Relaxed structures from a DFT study of a regular Ga-O bond near the interface of amorphous Al2O3 on amorphous InGa3Zn2O8

They can include metastable forms and reference structures, such as a clean host or a free molecule. Learned potentials proposed many of the starting structures, and made any amorphous part.

A reaction's end (Al52Ga30H2In10O158Zn20), relaxed in r2SCAN:
272
Lattice="11 0 0 0 11 0 0 0 25.3497" pbc="T T T"
Ga 8.376 3.891 0.226
O 7.878 9.363 0.241
O 0.299 9.901 0.288
In 2.526 3.896 0.422
Zn 7.585 0.321 0.71
Zn 3.632 0.679 0.694
O 5.636 7.183 0.768
Ga 9.601 9.084 0.933
Ga 5.554 5.216 0.95
Ga 3.444 7.328 1.002
O 5.804 3.179 1.202
O 8.96 5.449 1.16
O 3.697 5.458 1.161
O 1.526 7.721 1.205
In 10.992 6.184 1.257
O 8.99 2.807 1.607
O 3.005 2.295 1.676
Zn 10.934 2.865 1.696
O 3.309 10.103 1.728
O 0.381 0.987 1.769
Zn 1.46 9.704 1.903
O 9.001 10.552 2.137
O 6.285 0.338 2.171
O 0.788 4.46 2.327
O 9.878 7.791 2.336
Ga 6.05 2.081 2.612
O 6.027 5.483 2.79
Zn 8.317 6.399 2.764
O 3.938 7.817 2.77
O 7.274 7.988 3.114
Ga 10.306 0.373 3.16
Zn 8.693 3.676 3.261
Ga 5.634 7.268 3.282
Ga 3.866 9.86 3.446
Ga 2.828 2.007 3.452
In 7.303 10.004 3.463
O 0.395 9.828 3.602
O 7.293 2.442 3.93
O 4.658 2.527 3.856
Zn 4.782 4.56 3.886
O 0.97 6.718 3.87
Ga 10.73 8.068 3.964
O 2.877 0.342 4.128
Ga 1.276 4.814 4.07
O 10.026 1.853 4.277
O 8.739 5.233 4.298
Zn 2.82 7.13 4.313
O 5.434 9.78 4.392
O 1.759 2.944 4.572
O 3.121 5.201 4.66
O 8.675 10.675 4.923
O 2.967 8.909 5.028
O 5.167 7.215 5.123
Zn 1.621 10.34 5.127
Ga 8.328 1.52 5.199
Ga 5.497 2.441 5.553
O 5.916 4.248 5.606
O 10.073 8.002 5.648
Zn 10.714 2.919 5.844
O 0.538 4.706 5.817
Ga 4.644 8.847 5.95
O 6.671 1.145 6.104
In 7.823 4.989 6.197
Zn 4.819 5.852 6.371
O 8.769 2.868 6.485
In 2.458 3.856 6.507
Zn 10.773 6.325 6.607
O 4.052 2.418 6.719
In 9.14 9.571 6.689
O 0.59 10.29 6.699
O 4.552 10.445 6.975
O 7.103 9.158 7.194
O 0.967 2.471 7.422
Ga 6.329 10.809 7.368
O 9.204 5.736 7.472
O 1.364 7.041 7.497
O 6.328 6.006 7.615
Zn 1.507 0.608 7.743
O 3.666 5.075 7.712
O 4.237 8.043 7.746
Ga 0.881 8.739 7.775
O 8.85 0.258 8.062
Ga 4.44 1.907 8.434
In 8.036 2.229 8.455
O 10.138 8.861 8.463
Ga 3.873 9.775 8.643
O 6.124 1.164 8.679
Zn 2.935 6.699 8.682
In 6.191 7.812 8.744
O 3.141 0.721 8.868
Ga 5.448 4.821 8.904
O 2.058 9.48 8.933
O 7.132 4.005 9.073
Ga 0.382 2.761 9.186
Zn 8.785 5.174 9.251
O 9.661 3.249 9.495
O 4.5 3.288 9.643
O 5.493 9.687 9.614
O 0.259 0.884 9.671
O 1.618 3.977 9.805
Ga 9.588 10.96 9.774
O 4.832 6.293 9.896
O 7.819 7.265 9.912
Ga 9.534 7.91 9.907
Zn 1.911 0.031 10.34
O 10.178 6.263 10.301
Zn 6.298 0.241 10.53
O 8.205 1.042 10.53
O 2.263 6.924 10.724
Ga 3.077 3.34 10.794
O 9.766 9.49 10.967
In 0.798 5.426 11.222
O 2.976 9.826 11.356
O 2.444 1.747 11.482
In 9.154 2.684 11.587
Ga 4.245 6.426 11.67
Zn 7.706 6.354 11.683
O 5.264 1.083 11.949
O 10.994 3.598 12.044
O 3.449 4.68 12.023
Ga 2.154 8.352 11.976
O 8.197 4.541 12.061
O 5.938 6.924 12.318
Zn 3.663 0.184 12.542
O 10.296 1.104 12.674
Ga 1.078 1.569 12.747
Ga 9.763 9.116 12.821
O 8.382 7.887 12.9
O 3.431 7.498 13.034
O 0.557 8.382 13.018
Ga 6.114 1.987 13.249
O 0.614 5.709 13.334
O 1.929 0.078 13.515
O 7.979 2.182 13.479
Ga 6.608 8.22 13.477
O 5.957 3.776 13.583
O 6.323 10.013 13.643
Al 7.816 4.174 13.745
Al 0.122 4.099 13.825
Zn 4.062 4.203 13.753
O 1.328 2.805 14.027
Al 0.639 7.13 14.337
Ga 9.494 1.026 14.388
O 9.546 10.129 14.352
O 9.494 4.005 14.544
O 7.474 5.656 14.728
Al 3.707 7.514 14.843
O 5.309 1.421 14.921
O 4.16 5.707 15.05
O 5.692 7.613 15.053
O 3.302 9.317 15.126
Al 6.165 10.853 15.131
Al 1.934 10.491 15.165
O 2.048 6.841 15.315
O 10.249 7.399 15.341
H 7.463 1.701 15.501
O 3.246 3.46 15.512
O 7.709 0.763 15.608
Al 5.867 5.774 15.596
Al 8.72 6.542 15.732
O 10.492 1.882 15.795
Al 1.496 2.526 15.807
O 0.779 4.293 15.866
Al 2.485 5.159 15.866
Al 9.76 9.201 15.949
O 8.148 8.236 16.011
O 2.296 0.966 16.058
Al 4.736 2.703 16.131
O 0.58 9.724 16.073
Al 9.851 3.566 16.354
O 5.876 4.066 16.404
O 5.682 9.849 16.456
Al 6.507 8.22 16.705
Al 4.025 9.379 16.758
O 8.993 5.156 16.873
H 8.987 10.43 16.879
O 8.178 2.771 16.966
O 4.125 7.669 17.033
O 6.693 6.36 17.139
Al 7.378 4.33 17.348
Al 8.171 1.024 17.466
O 4.404 1.906 17.625
O 2.641 5.306 17.608
O 2.892 10.204 17.686
O 1.619 2.595 17.779
Al 1.12 9.626 17.822
Al 2.733 1.028 17.941
O 10.398 3.486 18.186
Al 2.949 6.978 18.158
O 1.499 7.946 18.22
O 6.667 0.561 18.296
Al 1.28 4.353 18.375
O 6.875 8.535 18.42
O 10.369 9.119 18.375
O 0.982 0.262 18.631
Al 0.011 1.848 18.631
O 0.202 5.735 18.615
O 9.455 0.91 18.683
Al 7.317 6.838 18.875
Al 9.541 5.061 18.962
O 9.063 6.855 19.046
Al 10.847 7.447 18.998
O 7.592 4.757 19.055
Al 5.262 1.539 19.179
Al 6.483 10.052 19.372
Al 9.558 10.282 19.445
O 3.519 0.949 19.667
O 4.826 9.358 19.68
O 3.566 6.8 19.781
O 6.052 2.916 20.109
O 1.997 4.262 20.088
O 6.064 6.445 20.074
O 8.043 10.001 20.247
O 0.597 1.936 20.315
Al 1.071 0.174 20.536
Al 6.245 4.706 20.51
O 5.848 0.471 20.604
O 2.185 9.757 20.616
O 9.872 4.702 20.69
O 0.278 7.485 20.719
Al 5.008 7.83 20.651
Al 3.868 10.48 20.68
Al 3.048 5.514 20.842
O 10.509 10.403 20.883
Al 1.444 3.061 21.288
O 4.48 4.618 21.398
Al 6.668 1.832 21.464
Al 0.145 5.821 21.567
Al 1.818 8.155 21.561
O 6.332 8.543 21.678
O 3.683 8.192 21.896
Al 7.7 9.534 21.923
O 8.345 2.341 21.976
O 7.276 4.882 22.028
O 1.908 6.253 21.956
Al 8.955 4.204 22.152
O 1.132 0.414 22.333
O 2.81 2.458 22.281
O 0.531 4.009 22.417
O 4.033 10.932 22.486
Al 4.248 3.412 22.675
Al 10.726 10.191 22.658
O 5.731 2.466 22.841
O 9.875 6.024 22.798
O 9.195 9.048 22.762
O 7.21 0.078 22.87
Al 2.613 0.832 23.077
O 0.917 8.832 23.065
Al 6.663 5.769 23.448
Al 8.533 1.348 23.463
O 5.084 6.38 23.478
Al 4.307 7.91 23.493
Al 5.485 10.792 23.538
Al 9.335 7.464 23.576
O 10.038 0.484 23.914
O 9.335 3.755 23.944
Al 0.096 3.985 24.086
O 7.665 7.103 24.068
O 5.463 9.141 24.183
O 4.132 3.501 24.435
O 2.975 8.013 24.649
O 2.186 0.567 24.731
Al 5.781 2.597 24.767
O 6.712 4.572 24.825
Al 1.148 8.385 24.8
O 5.186 0.871 24.898
O 7.597 1.914 24.87
O 0.984 5.181 25.011
O 10.356 7.7 25.013
O 0.581 2.611 25.094
Al 6.663 8.189 25.092
Al 0.471 0.763 25.247

A reaction's end (Al52Ga30H2In10O158Zn20), relaxed in HSE06:
272
Lattice="11 0 0 0 11 0 0 0 25.3497" pbc="T T T"
Ga 8.374 3.935 0.22
O 7.874 9.366 0.23
O 0.289 9.918 0.283
In 2.532 3.906 0.398
Zn 7.552 0.311 0.694
Zn 3.607 0.694 0.684
O 5.623 7.194 0.715
Ga 5.546 5.239 0.938
Ga 9.594 9.092 0.924
Ga 3.452 7.34 0.975
O 3.691 5.472 1.119
O 8.961 5.489 1.136
O 5.801 3.189 1.194
In 10.988 6.2 1.234
O 1.526 7.728 1.178
O 8.984 2.858 1.599
O 0.357 1.012 1.746
O 2.984 2.32 1.67
Zn 10.931 2.896 1.665
O 3.295 10.13 1.742
Zn 1.454 9.702 1.889
O 8.992 10.55 2.138
O 6.286 0.35 2.178
O 0.75 4.494 2.337
O 9.883 7.802 2.323
Ga 6.05 2.093 2.605
O 3.943 7.826 2.741
O 5.999 5.51 2.773
Zn 8.316 6.412 2.761
Ga 10.298 0.392 3.132
O 7.258 8.002 3.091
Zn 8.676 3.668 3.278
Ga 5.624 7.287 3.293
Ga 2.83 2.027 3.448
Ga 3.865 9.887 3.451
In 7.296 10.008 3.456
O 0.384 9.848 3.587
O 4.66 2.539 3.848
O 7.283 2.43 3.935
Zn 4.783 4.572 3.89
O 0.967 6.742 3.879
Ga 10.725 8.088 3.951
O 2.88 0.367 4.13
Ga 1.271 4.834 4.069
O 10.007 1.834 4.285
O 8.691 5.237 4.298
Zn 2.822 7.143 4.281
O 5.434 9.768 4.383
O 1.764 2.966 4.564
O 3.114 5.215 4.654
O 8.623 10.667 4.945
O 2.971 8.924 5.002
O 5.145 7.217 5.122
Zn 1.616 10.342 5.106
Ga 8.308 1.51 5.211
Ga 5.481 2.446 5.552
O 5.905 4.25 5.604
O 10.041 8.018 5.619
O 0.529 4.708 5.807
Zn 10.691 2.929 5.856
Ga 4.63 8.846 5.947
O 6.648 1.158 6.125
In 7.801 4.982 6.2
Zn 4.806 5.856 6.385
O 8.751 2.855 6.489
In 2.441 3.86 6.499
Zn 10.754 6.34 6.587
O 4.04 2.431 6.72
In 9.101 9.553 6.685
O 0.615 10.296 6.697
O 4.543 10.432 6.978
O 7.085 9.158 7.218
O 0.951 2.489 7.434
Ga 6.312 10.807 7.379
O 9.189 5.72 7.454
O 1.342 7.059 7.475
O 6.309 6.001 7.622
Zn 1.492 0.626 7.745
O 3.637 5.073 7.713
O 4.229 8.035 7.748
Ga 0.876 8.754 7.772
O 8.838 0.249 8.068
Ga 4.428 1.905 8.429
O 10.119 8.822 8.417
In 8.023 2.214 8.463
Ga 3.864 9.763 8.644
O 6.108 1.154 8.694
Zn 2.901 6.696 8.672
In 6.172 7.801 8.761
O 3.133 0.715 8.857
Ga 5.434 4.813 8.914
O 2.055 9.466 8.946
O 7.112 3.984 9.037
Ga 0.36 2.744 9.205
Zn 8.776 5.139 9.229
O 9.639 3.22 9.508
O 4.473 3.276 9.639
O 5.48 9.683 9.613
O 0.25 0.871 9.671
O 1.61 3.931 9.84
Ga 9.573 10.969 9.773
O 4.867 6.279 9.926
O 7.8 7.243 9.916
Ga 9.507 7.882 9.856
Zn 1.929 0.04 10.343
O 10.151 6.246 10.294
O 8.2 1.032 10.548
Zn 6.268 0.248 10.559
O 2.253 6.877 10.682
Ga 3.076 3.309 10.828
O 9.754 9.468 10.911
In 0.771 5.395 11.176
O 2.984 9.817 11.354
O 2.421 1.72 11.523
In 9.132 2.646 11.637
Zn 7.707 6.324 11.71
Ga 4.299 6.385 11.702
Ga 2.194 8.308 11.906
O 10.942 3.591 12.034
O 3.529 4.642 12.027
O 5.291 1.03 12.056
O 8.141 4.486 12.102
O 5.959 6.96 12.352
Zn 3.662 0.145 12.575
Ga 9.794 9.074 12.737
O 10.268 1.113 12.773
Ga 1.061 1.495 12.812
O 8.407 7.863 12.897
O 0.581 8.303 12.917
O 3.429 7.467 13.026
O 0.758 5.613 13.271
Ga 6.147 1.887 13.395
Ga 6.651 8.252 13.507
O 1.938 0.021 13.551
O 7.999 2.144 13.565
O 5.959 3.687 13.668
Al 0.128 4.062 13.797
Al 7.793 4.106 13.793
Zn 4.087 4.163 13.774
O 6.482 10.042 13.777
O 1.334 2.785 14.029
Al 0.751 7.047 14.208
O 9.666 10.057 14.284
Ga 9.394 1.008 14.507
O 9.513 4.079 14.56
O 7.453 5.599 14.771
Al 3.723 7.504 14.857
O 4.175 5.707 15.039
O 5.441 1.382 15.088
O 5.753 7.61 15.087
O 3.366 9.304 15.127
O 10.309 7.257 15.151
Al 1.984 10.45 15.203
O 2.067 6.823 15.303
Al 6.399 10.87 15.299
O 3.273 3.438 15.515
Al 5.853 5.792 15.634
Al 8.784 6.452 15.645
Al 9.942 8.964 15.664
O 7.979 0.499 15.83
O 10.508 1.928 15.83
Al 1.467 2.52 15.812
O 0.802 4.296 15.871
Al 2.504 5.136 15.867
O 8.29 8.164 16.005
O 2.258 0.952 16.069
O 0.633 9.599 16.067
Al 4.778 2.717 16.177
Al 9.86 3.607 16.363
O 5.833 4.131 16.492
O 5.75 9.802 16.517
H 9.092 10.312 16.562
Al 6.632 8.213 16.707
Al 4.082 9.351 16.768
O 9.046 5.219 16.905
O 8.158 2.918 16.952
O 4.093 7.634 17.013
H 9.561 10.007 17.082
O 6.721 6.379 17.177
Al 7.373 4.461 17.352
Al 8.031 1.264 17.464
O 2.634 5.294 17.61
O 2.902 10.189 17.648
O 4.361 1.938 17.665
O 1.604 2.593 17.774
Al 1.142 9.6 17.848
Al 2.721 1.023 17.928
O 10.393 3.499 18.198
Al 2.94 6.959 18.157
O 6.619 0.636 18.318
O 1.495 7.927 18.254
Al 1.273 4.348 18.377
O 6.956 8.565 18.432
O 9.426 0.856 18.506
O 10.406 9.145 18.479
O 0.981 0.258 18.606
Al 0.002 1.841 18.564
O 0.215 5.738 18.663
Al 7.35 6.862 18.92
Al 9.553 5.075 18.985
O 7.604 4.792 19.078
O 9.087 6.868 19.106
Al 10.852 7.453 19.052
Al 5.207 1.565 19.213
Al 6.473 10.085 19.375
Al 9.553 10.33 19.471
O 4.821 9.366 19.644
O 3.476 0.931 19.677
O 3.578 6.796 19.776
O 6.044 2.928 20.125
O 2.005 4.257 20.086
O 6.074 6.466 20.089
O 0.574 1.946 20.269
O 8.031 10.091 20.255
Al 1.078 0.197 20.515
Al 6.247 4.72 20.515
O 5.81 0.484 20.614
Al 5.008 7.844 20.635
O 2.16 9.755 20.603
O 9.873 4.703 20.71
Al 3.852 10.46 20.68
Al 3.051 5.513 20.835
O 0.271 7.491 20.766
O 10.493 10.48 20.895
Al 1.431 3.052 21.267
O 4.483 4.625 21.397
Al 6.659 1.834 21.47
Al 0.155 5.814 21.581
Al 1.812 8.164 21.566
O 6.332 8.598 21.632
O 3.683 8.233 21.875
Al 7.697 9.575 21.917
O 8.334 2.355 21.968
O 7.273 4.894 22.033
O 1.923 6.261 21.951
Al 8.944 4.211 22.153
O 1.137 0.447 22.309
O 2.809 2.47 22.265
O 0.546 4.012 22.41
O 4.019 10.939 22.481
Al 4.247 3.415 22.664
O 9.194 9.07 22.741
Al 10.729 10.227 22.653
O 5.724 2.465 22.845
O 9.889 6.021 22.818
O 7.203 0.109 22.86
Al 2.61 0.851 23.064
O 0.918 8.867 23.062
Al 6.658 5.79 23.439
O 5.09 6.421 23.43
Al 8.533 1.384 23.464
Al 4.306 7.943 23.473
Al 5.478 10.821 23.519
Al 9.342 7.484 23.555
O 10.037 0.508 23.902
O 9.33 3.745 23.936
O 7.667 7.125 24.035
Al 0.091 3.993 24.071
O 5.472 9.166 24.153
O 4.129 3.506 24.421
O 2.977 8.042 24.633
O 2.172 0.581 24.712
Al 5.776 2.599 24.766
O 6.707 4.601 24.824
Al 1.145 8.412 24.791
O 5.174 0.878 24.894
O 7.586 1.918 24.868
O 0.978 5.172 25.013
O 10.356 7.724 24.995
O 0.579 2.622 25.077
Al 6.661 8.201 25.06
Al 0.463 0.78 25.236

A reaction's end (Al52Ga30H2In10O158Zn20), relaxed in HSE06:
272
Lattice="11 0 0 0 11 0 0 0 25.3497" pbc="T T T"
Ga 8.383 3.93 0.215
O 7.879 9.352 0.232
O 0.295 9.9 0.279
In 2.544 3.894 0.389
Zn 7.556 0.298 0.692
Zn 3.616 0.689 0.682
O 5.631 7.182 0.72
Ga 5.556 5.226 0.932
Ga 9.599 9.081 0.927
Ga 3.456 7.325 0.972
O 3.7 5.458 1.117
O 8.962 5.483 1.141
O 5.808 3.178 1.189
In 10.991 6.19 1.239
O 1.53 7.714 1.178
O 8.995 2.852 1.59
O 0.362 0.998 1.738
O 2.988 2.314 1.669
Zn 10.943 2.883 1.658
O 3.298 10.13 1.746
Zn 1.459 9.691 1.886
O 8.999 10.541 2.139
O 6.296 0.347 2.182
O 0.744 4.487 2.342
O 9.891 7.798 2.331
Ga 6.064 2.091 2.604
O 3.947 7.821 2.732
O 6.011 5.502 2.767
Zn 8.322 6.417 2.76
Ga 10.308 0.385 3.13
O 7.264 8.002 3.089
Zn 8.687 3.681 3.26
Ga 5.63 7.282 3.274
Ga 2.838 2.026 3.449
Ga 3.869 9.894 3.452
In 7.306 10.006 3.462
O 0.393 9.844 3.589
O 4.67 2.539 3.844
O 7.301 2.442 3.924
Zn 4.79 4.572 3.882
O 0.973 6.742 3.884
Ga 10.731 8.086 3.961
O 2.885 0.369 4.138
Ga 1.276 4.835 4.067
O 10.025 1.829 4.283
O 8.709 5.242 4.293
Zn 2.831 7.142 4.27
O 5.439 9.771 4.38
O 1.771 2.967 4.564
O 3.122 5.213 4.644
O 8.636 10.67 4.947
O 2.976 8.922 4.995
O 5.154 7.218 5.107
Zn 1.62 10.339 5.112
Ga 8.324 1.517 5.198
Ga 5.491 2.454 5.548
O 5.92 4.256 5.6
O 10.066 8.03 5.64
Zn 10.707 2.932 5.849
O 0.542 4.714 5.809
Ga 4.635 8.846 5.934
O 6.66 1.163 6.101
In 7.819 4.984 6.19
Zn 4.824 5.861 6.374
O 8.764 2.862 6.483
In 2.456 3.864 6.49
Zn 10.773 6.342 6.6
O 4.054 2.437 6.718
In 9.132 9.576 6.7
O 0.624 10.294 6.709
O 4.554 10.44 6.961
O 7.11 9.177 7.221
O 0.968 2.5 7.433
O 9.199 5.726 7.449
Ga 6.321 10.819 7.352
O 1.345 7.06 7.52
O 6.322 6.012 7.62
O 3.651 5.077 7.696
O 4.243 8.045 7.728
Zn 1.492 0.635 7.754
Ga 0.882 8.759 7.8
O 8.867 0.271 8.073
Ga 4.44 1.914 8.429
In 8.04 2.229 8.46
O 10.132 8.865 8.464
Ga 3.877 9.775 8.625
O 6.123 1.164 8.672
Zn 2.929 6.698 8.674
In 6.183 7.818 8.743
O 3.148 0.72 8.852
Ga 5.443 4.828 8.905
O 7.124 4 9.047
O 2.077 9.471 8.954
Ga 0.38 2.772 9.198
Zn 8.784 5.176 9.229
O 9.658 3.247 9.502
O 4.481 3.295 9.631
O 5.48 9.685 9.61
O 0.271 0.891 9.667
O 1.604 3.981 9.844
Ga 9.595 10.979 9.786
O 4.819 6.296 9.895
O 7.806 7.265 9.909
Ga 9.513 7.922 9.905
Zn 1.942 0.042 10.342
O 10.16 6.278 10.306
Zn 6.291 0.249 10.525
O 8.214 1.057 10.536
Ga 3.075 3.347 10.807
O 2.253 6.907 10.756
O 9.749 9.495 10.969
In 0.765 5.438 11.232
O 2.953 9.821 11.393
O 2.446 1.75 11.495
In 9.155 2.692 11.6
Ga 4.238 6.42 11.675
Zn 7.694 6.355 11.694
O 5.284 1.068 11.978
O 3.492 4.667 12.032
Ga 2.152 8.337 12
O 10.968 3.626 12.053
O 8.175 4.529 12.077
O 5.926 6.931 12.325
Zn 3.687 0.151 12.569
O 10.319 1.122 12.684
Ga 1.105 1.553 12.78
Ga 9.758 9.105 12.824
O 8.365 7.896 12.902
O 0.546 8.369 13.026
O 3.431 7.488 13.054
Ga 6.134 1.962 13.281
O 0.611 5.707 13.344
O 7.997 2.161 13.499
Ga 6.596 8.217 13.492
O 1.954 0.081 13.555
O 5.976 3.746 13.622
O 6.305 10.005 13.681
Al 0.113 4.098 13.825
Zn 4.09 4.205 13.768
Al 7.817 4.167 13.763
O 1.323 2.815 14.035
Al 0.635 7.122 14.349
O 9.55 10.132 14.346
Ga 9.504 1.029 14.387
O 9.493 4.009 14.557
O 7.472 5.648 14.748
O 5.317 1.412 14.949
Al 3.704 7.503 14.864
O 4.162 5.7 15.069
O 5.694 7.603 15.072
O 3.306 9.305 15.145
Al 1.945 10.485 15.2
Al 6.163 10.841 15.169
O 2.044 6.825 15.322
O 10.239 7.397 15.343
H 7.465 1.683 15.52
O 3.249 3.454 15.519
O 7.707 0.75 15.636
Al 5.867 5.771 15.616
Al 8.714 6.538 15.749
O 10.491 1.885 15.793
Al 1.49 2.528 15.815
O 0.781 4.287 15.886
Al 2.486 5.147 15.876
Al 9.76 9.199 15.938
O 8.149 8.233 16.02
O 2.289 0.971 16.075
Al 4.736 2.701 16.148
O 0.579 9.714 16.08
Al 9.853 3.562 16.361
O 5.872 4.066 16.428
O 5.678 9.831 16.485
Al 6.514 8.212 16.719
Al 4.023 9.358 16.779
O 8.997 5.152 16.884
H 9.004 10.415 16.886
O 8.18 2.771 16.971
O 4.112 7.648 17.037
O 6.704 6.355 17.148
Al 7.383 4.329 17.353
Al 8.167 1.03 17.478
O 4.401 1.9 17.638
O 2.634 5.296 17.616
O 2.878 10.198 17.676
O 1.615 2.59 17.789
Al 1.113 9.617 17.829
Al 2.73 1.022 17.946
O 10.4 3.484 18.192
Al 2.937 6.964 18.162
O 1.496 7.938 18.23
O 6.669 0.555 18.305
Al 1.27 4.347 18.374
O 6.872 8.518 18.436
O 10.377 9.112 18.393
O 0.98 0.256 18.635
Al 0.017 1.847 18.631
O 0.2 5.731 18.626
O 9.462 0.911 18.676
Al 7.32 6.824 18.886
Al 9.542 5.059 18.966
Al 10.845 7.442 19.008
O 7.591 4.753 19.06
O 9.064 6.847 19.052
Al 5.261 1.524 19.186
Al 6.481 10.041 19.384
Al 9.566 10.287 19.439
O 3.519 0.932 19.667
O 4.814 9.356 19.66
O 3.572 6.79 19.778
O 6.054 2.904 20.113
O 1.995 4.262 20.087
O 6.065 6.433 20.082
O 8.052 10.01 20.237
O 0.603 1.933 20.314
Al 1.069 0.171 20.533
Al 6.244 4.693 20.511
O 5.85 0.46 20.606
Al 5.009 7.828 20.633
O 2.174 9.75 20.614
O 9.87 4.698 20.694
O 0.277 7.476 20.725
Al 3.857 10.46 20.676
Al 3.052 5.508 20.84
O 10.506 10.411 20.882
Al 1.447 3.06 21.282
O 4.478 4.602 21.394
Al 6.676 1.819 21.461
Al 0.151 5.812 21.563
Al 1.815 8.149 21.556
O 6.333 8.569 21.635
O 1.914 6.254 21.948
O 3.684 8.204 21.878
Al 7.705 9.543 21.908
O 8.346 2.342 21.974
O 7.275 4.874 22.027
Al 8.953 4.202 22.149
O 1.13 0.409 22.327
O 2.808 2.452 22.276
O 0.541 4.013 22.409
O 4.028 10.931 22.476
Al 4.255 3.391 22.661
O 9.194 9.049 22.749
Al 10.725 10.191 22.651
O 5.733 2.444 22.837
O 9.885 6.019 22.798
O 7.214 0.082 22.855
Al 2.608 0.826 23.065
O 0.913 8.83 23.058
Al 6.662 5.773 23.434
O 5.092 6.399 23.439
Al 8.533 1.352 23.459
Al 4.311 7.925 23.473
Al 5.487 10.805 23.514
Al 9.344 7.466 23.561
O 10.036 0.483 23.902
O 9.336 3.755 23.937
O 7.669 7.107 24.037
Al 0.096 3.984 24.072
O 5.476 9.15 24.152
O 4.142 3.489 24.418
O 2.982 8.028 24.633
O 2.18 0.565 24.716
Al 5.789 2.584 24.761
O 6.715 4.585 24.819
Al 1.148 8.39 24.789
O 5.185 0.862 24.892
O 7.595 1.901 24.863
O 0.985 5.16 25.017
O 10.357 7.705 25.001
O 0.586 2.607 25.068
Al 6.666 8.188 25.059
Al 0.466 0.763 25.227
